Relaxed structures: P6/mmm YGa2(10-11) on F-43m AgI(110)

4 cells of YGa2(10-11) on 3 of AgI(110), with [1-210] along [1-1-2]; the film is strained by +3.1% and −4.2% in the plane and +0.9% along its normal. The learned potential PET-MAD placed the film on the substrate, for up to three pairs of terminations. DFT then relaxed up to 6 Å on each side of the interface, with the rest of the substrate held and the rest of the film rigid, and the same atoms of each slab alone.

The interface (24 Ag, 40 Ga, 24 I and 20 Y atoms), relaxed in r2SCAN+rVV10:
108
Lattice="4.6049 6.5123 0 -9.2098 6.5123 0 0 0 43.2" pbc="T T F"
I -0.395 1.716 6.598
I -5 8.228 6.598
I -0.395 8.228 6.598
Ag -2.736 2.559 7.929
Ag -7.34 9.072 7.929
Ag -2.736 9.072 7.929
Ag -8.937 6.713 8.825
Ag -4.332 6.713 8.825
Ag 0.273 6.713 8.825
I -6.726 5.031 9.106
I -2.121 5.031 9.106
I 2.484 5.031 9.106
I 0 1.628 11.304
Ag -2.302 3.256 11.304
Ag 2.302 3.256 11.304
I -4.605 8.14 11.304
I 0 8.14 11.304
Ag -2.302 9.768 11.304
Ag 0 0 13.607
I -6.907 4.884 13.607
I -2.302 4.884 13.607
I 2.302 4.884 13.607
Ag -4.605 6.512 13.607
Ag 0 6.512 13.607
I 0 1.628 15.909
Ag -2.302 3.256 15.909
Ag 2.302 3.256 15.909
I -4.605 8.14 15.909
I 0 8.14 15.909
Ag -2.302 9.768 15.909
Ag 0 0 18.212
I -6.907 4.884 18.212
I -2.302 4.884 18.212
I 2.302 4.884 18.212
Ag -4.605 6.512 18.212
Ag 0 6.512 18.212
Ag -6.876 9.4 20.208
I -4.394 8.186 20.426
I -0.057 1.544 20.584
Ag -2.204 3.306 20.586
I 0.105 8.094 20.641
Ag -2.069 9.826 20.56
I 2.533 4.689 22.478
I -2.659 5.282 22.452
I -7.19 5.285 22.622
Ag -5.692 8.294 22.998
Ag -0.609 0.58 23.279
Ag -0.488 7.145 23.286
Ga -0.953 2.603 24.874
Ga 1.213 5.924 24.953
Ga -4.467 7.561 25.083
Ga -2.114 10.697 25.144
Ga -2.2 8.318 25.271
Y -5.138 10.422 25.262
Y -1.661 5.369 25.398
Y -7.345 7.118 25.43
Y 0.777 8.829 25.45
Ga 0.974 3.633 25.818
Ga 3.303 6.915 25.823
Ga -4.726 5.298 25.857
Ga -1.165 7.631 27.509
Ga -6.853 9.227 27.578
Ga -4.57 12.452 27.605
Ga -3.47 4.376 27.706
Y -0.757 2.436 28.123
Y 1.554 5.7 28.078
Y -4.188 7.346 28.107
Y -1.914 10.591 28.134
Ga -1.553 5.498 28.537
Ga -7.342 7.112 28.561
Ga 0.697 8.713 28.553
Ga -5.033 10.356 28.567
Ga -0.265 4.549 30.346
Ga -6.021 6.177 30.346
Ga 2.037 7.805 30.346
Ga -3.719 9.434 30.346
Y -3.374 4.303 30.818
Y -1.072 7.56 30.818
Y -6.828 9.188 30.818
Y -4.525 12.444 30.818
Ga -0.723 2.43 31.29
Ga 1.579 5.686 31.29
Ga -4.177 7.314 31.29
Ga -1.874 10.57 31.29
Ga 0.529 1.543 33.12
Ga 2.831 4.8 33.12
Ga -2.925 6.428 33.12
Ga -0.623 9.684 33.12
Y -0.264 4.546 33.512
Y -6.02 6.174 33.512
Y 2.038 7.802 33.512
Y -3.718 9.43 33.512
Ga -3.265 4.226 33.981
Ga -0.963 7.482 33.981
Ga -6.719 9.11 33.981
Ga -4.417 12.366 33.981
Ga -2.047 3.365 35.969
Ga 0.256 6.621 35.969
Ga -5.5 8.249 35.969
Ga -3.198 11.505 35.969
Y 0.65 1.459 36.21
Y 2.953 4.715 36.21
Y -2.804 6.343 36.21
Y -0.501 9.599 36.21
Ga 0.097 4.291 36.625
Ga -5.66 5.919 36.625
Ga 2.399 7.547 36.625
Ga -3.357 9.175 36.625

The strained slab of P6/mmm YGa2(10-11) alone (40 Ga and 20 Y atoms), relaxed in r2SCAN+rVV10:
60
Lattice="4.6049 6.5123 0 -9.2098 6.5123 0 0 0 25.6" pbc="T T F"
Ga -1.117 2.692 6.977
Ga 1.186 5.948 6.977
Ga -4.57 7.577 6.977
Ga -2.268 10.833 6.977
Y -1.675 5.529 7.398
Y -7.431 7.157 7.398
Y 0.627 8.786 7.398
Y -5.129 10.414 7.398
Ga 0.983 3.65 7.678
Ga -4.773 5.278 7.678
Ga 3.286 6.906 7.678
Ga -2.471 8.534 7.678
Ga -3.489 4.37 9.595
Ga -1.187 7.626 9.595
Ga -6.943 9.254 9.595
Ga -4.641 12.51 9.595
Y -0.769 2.446 10.084
Y 1.534 5.702 10.084
Y -4.223 7.33 10.084
Y -1.92 10.587 10.084
Ga -1.603 5.478 10.523
Ga -7.359 7.106 10.522
Ga 0.7 8.734 10.523
Ga -5.056 10.362 10.522
Ga -0.306 4.563 12.329
Ga -6.062 6.191 12.329
Ga 1.996 7.819 12.329
Ga -3.76 9.447 12.329
Y -3.415 4.317 12.802
Y -1.113 7.573 12.802
Y -6.869 9.201 12.802
Y -4.566 12.458 12.802
Ga -0.764 2.443 13.273
Ga 1.538 5.699 13.273
Ga -4.218 7.327 13.273
Ga -1.916 10.584 13.273
Ga 0.487 1.557 15.104
Ga 2.79 4.813 15.104
Ga -2.966 6.441 15.104
Ga -0.664 9.697 15.104
Y -0.305 4.56 15.496
Y -6.061 6.188 15.496
Y 1.997 7.816 15.496
Y -3.759 9.444 15.496
Ga -3.307 4.24 15.965
Ga -1.004 7.496 15.965
Ga -6.76 9.124 15.965
Ga -4.458 12.38 15.965
Ga -2.088 3.378 17.953
Ga 0.214 6.635 17.953
Ga -5.542 8.263 17.953
Ga -3.239 11.519 17.953
Y 0.609 1.472 18.193
Y 2.911 4.729 18.193
Y -2.845 6.357 18.193
Y -0.542 9.613 18.193
Ga 0.055 4.304 18.608
Ga -5.701 5.932 18.608
Ga 2.358 7.56 18.608
Ga -3.398 9.188 18.608
